Relaxed structures from a DFT study of these cases:
- cleavage on the (211) plane of ZrC (Fm-3m)
- the (211) surface of ZrC (Fm-3m); a cut that shares one atomic plane's atoms between the two sides, with C outermost on one side and Zr on the other

They can include metastable forms, forms that only their symmetry keeps from distorting, and reference structures, such as a clean host or a free molecule. Many lattices were held, and may come from another functional. Learned potentials proposed many of the starting structures, and made any amorphous part.

A slab (16 C and 16 Zr atoms), relaxed in r2SCAN with the first 8 atoms held:
32
Lattice="3.3319 0 0 0 8.1615 0 0 0 26.9" pbc="T T F"
C 1.666 1.36 12.021
Zr 1.666 5.441 12.021
Zr 0 2.721 12.983
C 0 6.801 12.983
Zr 1.666 0 13.945
C 1.666 4.081 13.945
C 0 1.36 14.907
Zr 0 5.441 14.907
Zr 1.666 5.515 6.437
C 1.666 1.516 6.515
C 0 6.645 7.148
Zr 0 2.657 7.28
Zr 1.666 0.057 8.109
C 1.666 4.154 8.113
C 0 1.354 9.099
Zr 0 5.452 9.18
Zr 1.666 2.716 10.146
C 1.666 6.804 10.099
C 0 4.065 11.034
Zr 0 8.157 11.047
Zr 1.666 2.725 15.88
C 1.666 6.817 15.894
Zr 0 0.005 16.782
C 0 4.078 16.828
Zr 1.666 5.43 17.748
C 1.666 1.366 17.828
Zr 0 2.664 18.819
C 0 6.728 18.815
Zr 1.666 0.063 19.648
C 1.666 4.237 19.779
C 0 1.205 20.412
Zr 0 5.367 20.49

A slab (16 C and 16 Zr atoms), relaxed in r2SCAN with the first 10 atoms held:
32
Lattice="3.3319 0 0 0 8.1615 0 0 0 27.9" pbc="T T F"
C 1.666 1.36 12.021
Zr 1.666 5.441 12.021
Zr 0 2.721 12.983
C 0 6.801 12.983
Zr 1.666 0 13.945
C 1.666 4.081 13.945
C 0 1.36 14.907
Zr 0 5.441 14.907
Zr 1.666 2.721 15.868
C 1.666 6.801 15.868
Zr 1.666 5.513 6.418
C 0 6.735 7.188
Zr 0 2.799 7.346
C 1.666 4.067 8.12
Zr 1.666 8.088 8.267
C 0 1.377 9.003
Zr 0 5.447 9.197
Zr 1.666 2.724 10.136
C 1.666 6.83 10.079
C 0 4.076 11.049
Zr 0 8.153 11.107
C 0 4.08 16.814
Zr 0 8.157 16.839
C 1.666 1.351 17.797
Zr 1.666 5.434 17.761
Zr 0 2.682 18.782
C 0 6.744 18.754
C 1.666 4.105 19.665
Zr 1.666 8.107 19.773
C 0 1.215 20.43
Zr 0 5.348 20.6
C 1.666 6.436 21.443

A slab (16 C and 16 Zr atoms), relaxed in r2SCAN with the first 8 atoms held:
32
Lattice="3.3319 0 0 0 8.1615 0 0 0 26.9" pbc="T T F"
C 1.665 1.361 12.021
Zr 1.665 5.441 12.021
Zr 3.331 2.721 12.983
C 3.331 6.802 12.983
Zr 1.665 0 13.945
C 1.665 4.081 13.945
C 3.331 1.361 14.907
Zr 3.331 5.441 14.907
Zr 1.665 5.772 6.313
C 1.665 3.668 6.426
C 3.331 6.861 7.202
Zr 3.331 2.734 7.307
C 1.665 4.149 7.962
Zr 1.665 8.128 8.354
C 3.331 1.349 9.11
Zr 3.331 5.44 9.165
Zr 1.665 2.695 10.141
C 1.665 6.802 10.072
C 3.331 4.098 11.008
Zr 3.331 0.004 11.125
Zr 1.665 2.717 15.803
C 1.665 6.785 15.92
Zr 3.331 0.026 16.787
C 3.331 4.081 16.856
C 1.665 1.372 17.818
Zr 1.665 5.443 17.763
Zr 3.331 2.754 18.574
C 3.331 6.734 18.966
Zr 1.665 8.148 19.621
C 1.665 4.022 19.726
C 3.331 7.215 20.502
Zr 3.331 5.11 20.615

A slab (16 C and 16 Zr atoms), relaxed in r2SCAN with the first 10 atoms held:
32
Lattice="3.3319 0 0 0 8.1615 0 0 0 27.9" pbc="T T F"
C 1.666 1.36 12.021
Zr 1.666 5.441 12.021
Zr 0 2.721 12.983
C 0 6.801 12.983
Zr 1.666 0 13.945
C 1.666 4.081 13.945
C 0 1.36 14.907
Zr 0 5.441 14.907
Zr 1.666 2.721 15.868
C 1.666 6.801 15.868
Zr 1.666 5.519 6.422
C 0 6.742 7.188
Zr 0 2.802 7.348
C 1.666 4.072 8.118
Zr 1.666 8.097 8.273
C 0 1.382 9.009
Zr 0 5.452 9.203
Zr 1.666 2.725 10.138
C 1.666 6.833 10.075
C 0 4.079 11.045
Zr 0 8.158 11.113
Zr 0 8.157 16.757
C 0 4.034 16.882
Zr 1.666 5.411 17.726
C 1.666 1.392 17.896
C 0 6.76 18.678
Zr 0 2.758 18.843
Zr 1.666 8.119 19.514
C 1.666 4.271 19.82
Zr 0 5.546 20.504
C 0 0.955 20.82
C 0 7.91 21.258

A slab (16 C and 16 Zr atoms, net moment 2.2 μB), relaxed in r2SCAN with the first 10 atoms held:
32
Lattice="3.3319 0 0 0 8.1615 0 0 0 27.9" pbc="T T F"
C 1.666 1.36 12.021
Zr 1.666 5.441 12.021
Zr 0 2.721 12.983
C 0 6.801 12.983
Zr 1.666 0 13.945
C 1.666 4.081 13.945
C 0 1.36 14.907
Zr 0 5.441 14.907
Zr 1.666 2.721 15.868
C 1.666 6.801 15.868
Zr 1.666 5.512 6.421
C 0 6.737 7.188
Zr 0 2.77 7.345
C 1.666 4.06 8.105
Zr 1.666 8.095 8.251
C 0 1.379 9.033
Zr 0 5.441 9.208
Zr 1.666 2.712 10.136
C 1.666 6.823 10.067
C 0 4.082 11.04
Zr 0 0 11.101
Zr 0 8.16 16.757
C 0 4.036 16.881
Zr 1.666 5.414 17.727
C 1.666 1.394 17.894
C 0 6.763 18.679
Zr 0 2.762 18.848
Zr 1.666 8.125 19.511
C 1.666 4.277 19.823
Zr 0 5.553 20.505
C 0 0.971 20.811
C 0 7.927 21.253
